Relaxed structures: Pm-3m KMgF3(100) on P4/nmm BiOBr(001)

1 cell of KMgF3(100) on 1 of BiOBr(001), with [001] along [100]; the film is strained by −0.6% and −0.6% in the plane and +0.5% along its normal. The learned potential PET-MAD placed the film on the substrate, for up to three pairs of terminations. DFT then relaxed up to 6 Å on each side of the interface, with the rest of the substrate held and the rest of the film rigid, and the same atoms of each slab alone.

The interface (6 Bi, 6 Br, 15 F, 5 K, 5 Mg and 6 O atoms), relaxed in r2SCAN+rVV10:
43
Lattice="3.9257 0 0 0 3.9257 0 0 0 56" pbc="T T F"
Br 1.959 0.004 6.643
Bi 3.92 1.962 8.236
O 3.923 0.003 9.477
O 1.96 1.964 9.477
Bi 1.96 0.003 10.723
Br 0 1.963 12.264
Br 1.963 0 14.817
Bi 0 1.963 16.365
O 0 0 17.613
O 1.963 1.963 17.613
Bi 1.963 0 18.862
Br 0 1.963 20.41
Br 1.963 0 22.963
Bi 3.923 1.965 24.514
O 3.925 0.002 25.759
O 1.962 1.964 25.759
Bi 1.962 0 27.003
Br 3.924 1.966 28.537
F 3.917 0.026 31.372
F 1.954 1.989 31.372
Mg 3.917 1.989 31.472
K 1.953 0.026 33.364
F 3.917 1.991 33.422
F 3.917 0.03 35.404
F 1.954 1.993 35.404
Mg 3.917 1.993 35.414
K 1.954 0.031 37.402
F 3.917 1.994 37.402
F 3.917 0.031 39.388
F 1.954 1.994 39.388
Mg 3.917 1.994 39.388
K 1.954 0.031 41.373
F 3.917 1.994 41.373
F 3.917 0.031 43.359
F 1.954 1.994 43.359
Mg 3.917 1.994 43.359
K 1.951 0.027 45.341
F 3.916 1.993 45.351
F 3.916 0.03 47.336
F 1.952 1.993 47.335
Mg 3.914 1.993 47.35
K 1.953 0.029 49.268
F 3.914 1.994 49.337

The strained slab of Pm-3m KMgF3(100) alone (15 F, 5 K and 5 Mg atoms), relaxed in r2SCAN+rVV10:
25
Lattice="3.9257 0 0 0 3.9257 0 0 0 32" pbc="T T F"
F 3.911 0.037 7.016
F 1.95 2 7.015
Mg 3.914 2 7.132
K 1.952 0.035 9.019
F 3.912 2.001 9.076
F 3.912 0.04 11.056
F 1.951 2.001 11.055
Mg 3.914 2.003 11.064
K 1.954 0.038 13.051
F 3.917 2.001 13.051
F 3.917 0.038 15.036
F 1.954 2.001 15.036
Mg 3.917 2.001 15.036
K 1.954 0.038 17.022
F 3.917 2.001 17.022
F 3.917 0.038 19.008
F 1.954 2.001 19.008
Mg 3.917 2.001 19.008
K 1.951 0.034 20.99
F 3.915 2.001 21
F 3.916 0.038 22.984
F 1.951 2.001 22.984
Mg 3.914 2.001 22.999
K 1.953 0.037 24.916
F 3.914 2.001 24.985

The interface (6 Bi, 6 Br, 15 F, 5 K, 5 Mg and 6 O atoms), relaxed in r2SCAN+rVV10:
43
Lattice="3.9257 0 0 0 3.9257 0 0 0 56" pbc="T T F"
Br 1.959 0.004 6.538
Bi 3.92 1.962 8.132
O 3.923 0.003 9.373
O 1.96 1.964 9.373
Bi 1.96 0.003 10.618
Br 0 1.963 12.159
Br 1.963 0 14.712
Bi 0 1.963 16.26
O 0 0 17.509
O 1.963 1.963 17.509
Bi 1.963 0 18.757
Br 0 1.963 20.305
Br 1.963 0 22.858
Bi 0.002 1.961 24.415
O 1.965 1.962 25.656
O 0.001 3.924 25.657
Bi 1.962 3.924 26.901
Br 0.003 1.96 28.476
F 2.006 1.892 31.451
K 0.044 3.858 31.538
Mg 2.007 1.892 33.436
F 0.044 1.893 33.457
F 2.008 3.855 33.455
F 2.008 1.892 35.438
K 0.045 3.855 35.453
F 0.045 1.891 37.433
Mg 2.008 1.891 37.433
F 2.008 3.854 37.433
F 2.008 1.891 39.419
K 0.045 3.854 39.419
F 0.045 1.891 41.405
Mg 2.008 1.891 41.405
F 2.008 3.854 41.405
F 2.008 1.891 43.391
K 0.045 3.854 43.391
F 0.045 1.892 45.386
Mg 2.009 1.894 45.376
F 2.005 3.856 45.385
F 2.006 1.892 47.364
K 0.043 3.854 47.42
Mg 2.005 1.891 49.307
F 0.042 1.892 49.42
F 2.002 3.854 49.424

The strained slab of Pm-3m KMgF3(100) alone (15 F, 5 K and 5 Mg atoms), relaxed in r2SCAN+rVV10:
25
Lattice="3.9257 0 0 0 3.9257 0 0 0 32" pbc="T T F"
F 2.013 1.889 7.017
K 0.052 3.852 7.086
F 0.051 1.889 9.021
Mg 2.013 1.889 8.998
F 2.014 3.852 9.02
F 2.014 1.889 11
K 0.05 3.85 11.011
F 0.051 1.888 12.993
Mg 2.014 1.888 12.993
F 2.014 3.851 12.993
F 2.014 1.888 14.979
K 0.051 3.851 14.979
F 0.051 1.888 16.965
Mg 2.014 1.888 16.965
F 2.014 3.851 16.965
F 2.014 1.888 18.95
K 0.051 3.851 18.95
F 0.051 1.889 20.946
Mg 2.015 1.89 20.936
F 2.011 3.852 20.944
F 2.012 1.888 22.924
K 0.049 3.85 22.98
Mg 2.011 1.888 24.867
F 0.048 1.888 24.98
F 2.008 3.85 24.983
